Relaxed structures from a DFT study of one Ta atom on free-standing monolayer 1H-MoSe2 with one Se vacancy in the upper face

They can include metastable forms and reference structures, such as a clean host or a free molecule. Learned potentials proposed many of the starting structures, and made any amorphous part.

A slab (Mo27Se53Ta, net moment 3 μB), relaxed in r2SCAN+rVV10:
81
Lattice="14.8664 8.5831 0 -14.8664 8.5831 0 0 0 17" pbc="T T F"
Se -2.11 2.618 6.252
Se 2.02 2.774 6.426
Se 11.329 8.384 6.517
Se -14.807 8.614 6.501
Se -11.409 8.518 6.666
Se 8.147 8.529 6.75
Se 9.801 11.43 6.746
Se -5.068 14.19 6.727
Se -1.625 14.267 6.653
Se 1.685 14.312 6.698
Se -9.818 5.714 6.819
Se 6.536 5.676 6.839
Se 4.922 8.573 6.843
Se -9.835 11.424 6.843
Se -3.308 11.425 6.822
Se 6.611 11.446 6.833
Se 0.032 11.457 6.808
Se 3.329 11.468 6.809
Se -6.498 5.736 6.901
Se 3.233 5.766 6.911
Se -8.186 8.547 6.871
Se -4.903 8.519 6.931
Se -1.619 8.646 6.887
Se 1.634 8.568 6.949
Se -6.618 11.362 6.854
Se -3.137 5.739 6.995
Se -0.038 5.573 7.306
Ta -0.12 2.796 7.632
Mo 13.048 9.283 8.03
Mo -13.113 9.438 8.196
Mo 0.009 15.386 8.231
Mo 9.853 9.459 8.341
Mo -3.354 15.171 8.283
Mo -3.326 3.588 8.398
Mo 3.34 3.815 8.444
Mo 8.225 6.639 8.43
Mo -11.543 6.692 8.396
Mo -1.625 12.453 8.417
Mo 1.665 12.468 8.435
Mo -8.204 6.656 8.53
Mo 4.932 6.674 8.528
Mo -9.901 9.495 8.472
Mo 6.594 9.519 8.473
Mo -3.28 9.585 8.546
Mo 3.329 9.608 8.506
Mo -8.247 12.359 8.517
Mo -4.979 12.374 8.464
Mo 4.972 12.414 8.482
Mo 8.28 12.373 8.499
Mo -4.846 6.621 8.593
Mo -6.577 9.499 8.558
Mo -0.002 9.642 8.559
Mo 1.68 6.746 8.715
Mo -1.569 6.963 8.721
Mo -0.666 4.492 9.484
Se -1.714 2.333 9.944
Se 1.448 2.834 9.873
Se 11.565 8.454 9.907
Se -1.599 14.467 9.96
Se 1.571 14.48 10.004
Se -9.933 5.744 10.124
Se 6.624 5.711 10.148
Se 8.274 8.544 10.08
Se -11.67 8.577 10.063
Se 9.926 11.308 10.093
Se -9.94 11.399 10.139
Se 6.613 11.43 10.141
Se 3.3 11.545 10.139
Se -3.28 11.559 10.129
Se 0.018 11.608 10.136
Se -4.942 14.306 10.056
Se -3.042 5.467 10.22
Se -6.546 5.673 10.201
Se 3.356 5.655 10.22
Se -8.272 8.561 10.184
Se -4.903 8.559 10.22
Se 4.967 8.606 10.163
Se 1.727 8.792 10.218
Se -6.587 11.432 10.181
Se -1.66 8.856 10.316
Se 0.147 6.376 10.748

A slab (Mo27Se53Ta, net moment 1 μB), relaxed in r2SCAN+rVV10:
81
Lattice="14.8664 8.5831 0 -14.8664 8.5831 0 0 0 17" pbc="T T F"
Ta 0 3.623 6.023
Se -0.001 17.164 7.443
Se -1.809 2.82 7.471
Se 1.804 2.821 7.477
Se -11.501 8.551 7.538
Se 11.499 8.551 7.537
Se -3.343 5.736 7.618
Se -0.001 5.715 7.565
Se 3.341 5.735 7.618
Se -8.244 8.575 7.648
Se -1.662 8.587 7.64
Se 1.66 8.587 7.64
Se 8.242 8.576 7.647
Se -9.862 11.442 7.635
Se -3.299 11.441 7.649
Se -0.001 11.435 7.64
Se 3.297 11.441 7.649
Se 9.86 11.442 7.635
Se -4.97 14.281 7.631
Se -1.63 14.295 7.583
Se 1.628 14.295 7.583
Se 4.968 14.281 7.632
Se -6.62 5.717 7.656
Se 6.617 5.717 7.656
Se -4.961 8.587 7.663
Se 4.959 8.587 7.663
Se -6.597 11.433 7.659
Se 6.595 11.433 7.659
Mo -13.209 9.459 9.098
Mo 13.207 9.458 9.097
Mo 0 3.694 9.178
Mo -3.284 15.262 9.236
Mo 3.282 15.262 9.237
Mo -0.001 15.372 9.176
Mo -3.332 3.819 9.264
Mo 3.331 3.819 9.265
Mo -1.677 6.65 9.271
Mo 1.675 6.65 9.271
Mo -8.27 6.672 9.306
Mo -4.963 6.669 9.31
Mo 4.96 6.669 9.31
Mo 8.268 6.672 9.306
Mo -9.926 9.523 9.275
Mo -6.612 9.533 9.322
Mo -3.299 9.537 9.312
Mo -0.001 9.522 9.297
Mo 3.297 9.537 9.312
Mo 6.61 9.533 9.322
Mo 9.924 9.523 9.275
Mo -8.245 12.391 9.314
Mo -4.946 12.393 9.309
Mo -1.638 12.414 9.286
Mo 1.636 12.414 9.286
Mo 4.944 12.393 9.309
Mo 8.243 12.391 9.314
Se -1.619 2.731 10.82
Se 1.618 2.731 10.822
Se -0.001 5.607 10.853
Se -3.295 5.692 10.948
Se 3.292 5.692 10.948
Se -11.674 8.57 10.884
Se 11.672 8.571 10.884
Se -9.927 11.427 10.946
Se 9.925 11.427 10.946
Se -0.001 11.451 10.949
Se -4.912 14.321 10.939
Se 4.91 14.32 10.939
Se -1.591 14.412 10.891
Se 1.588 14.411 10.891
Se -6.619 5.719 10.971
Se 6.617 5.719 10.97
Se -1.645 8.548 10.951
Se 1.643 8.548 10.951
Se -8.294 8.58 10.962
Se -4.952 8.578 10.973
Se 4.95 8.578 10.973
Se 8.292 8.58 10.961
Se -6.597 11.444 10.977
Se 6.595 11.444 10.977
Se -3.278 11.462 10.963
Se 3.276 11.462 10.963

A slab (Mo27Se53Ta, net moment 3 μB), relaxed in r2SCAN+rVV10:
81
Lattice="14.8664 8.5831 0 -14.8664 8.5831 0 0 0 17" pbc="T T F"
Se -0.129 0.541 6.284
Se 1.945 13.95 6.604
Se -1.732 3.05 6.808
Se 1.686 3.062 6.763
Se -11.682 8.556 6.793
Se 5.098 14.192 6.846
Se 4.942 2.868 6.92
Se -0.013 5.838 6.917
Se -8.29 8.558 6.927
Se -6.584 5.674 6.985
Se 6.61 5.721 7.021
Se -3.338 5.765 6.965
Se 3.326 5.782 6.972
Se 11.565 8.491 7.035
Se -4.989 8.582 6.984
Se -1.682 8.611 6.995
Se 1.659 8.608 7.007
Se 4.999 8.567 7.037
Se 3.366 11.327 6.987
Se -6.621 11.439 7.006
Se -0.07 11.423 7.009
Se 6.655 11.373 7.017
Se 9.911 11.382 7.01
Se -4.958 14.274 7.048
Se 8.309 8.559 7.072
Se -3.309 11.476 7.066
Se -1.43 14.466 7.445
Mo 0.755 15.881 7.546
Mo 1.444 1.176 8.32
Mo -1.509 1.116 8.393
Mo 3.384 15.126 8.387
Mo -0.009 3.881 8.493
Mo -10.004 9.513 8.519
Mo -3.313 3.841 8.604
Mo 3.272 3.828 8.569
Mo 6.56 3.786 8.638
Mo -8.279 6.64 8.592
Mo -4.976 6.674 8.643
Mo -1.672 6.694 8.623
Mo 1.644 6.69 8.627
Mo -6.667 9.507 8.627
Mo 1.648 12.306 8.573
Mo 4.987 12.374 8.623
Mo 8.252 6.637 8.711
Mo 4.954 6.666 8.678
Mo -3.35 9.515 8.664
Mo -0.016 9.53 8.67
Mo 3.328 9.502 8.686
Mo 6.639 9.507 8.713
Mo 9.991 9.509 8.697
Mo -5.001 12.377 8.714
Mo 8.279 12.364 8.669
Mo -1.661 12.321 8.79
Mo -3.413 15.154 8.818
Ta -0.731 15.92 9.535
Se 1.459 14.476 9.891
Se -11.834 8.559 9.981
Se 1.556 2.826 10.177
Se -1.576 2.864 10.176
Se -0.014 5.706 10.245
Se -8.392 8.561 10.227
Se -10.002 11.366 10.23
Se 4.891 14.322 10.234
Se -4.902 2.855 10.321
Se -6.638 5.72 10.29
Se -3.309 5.72 10.289
Se 3.269 5.682 10.286
Se 6.562 5.667 10.335
Se -5.027 8.56 10.306
Se -1.68 8.562 10.312
Se 1.644 8.557 10.321
Se 11.893 8.603 10.312
Se -6.692 11.385 10.314
Se 6.613 11.444 10.332
Se 3.304 11.462 10.288
Se 9.793 5.66 10.436
Se 4.968 8.556 10.361
Se 8.323 8.564 10.363
Se -3.379 11.345 10.37
Se 0.051 11.413 10.352
Se -1.94 14.044 10.716
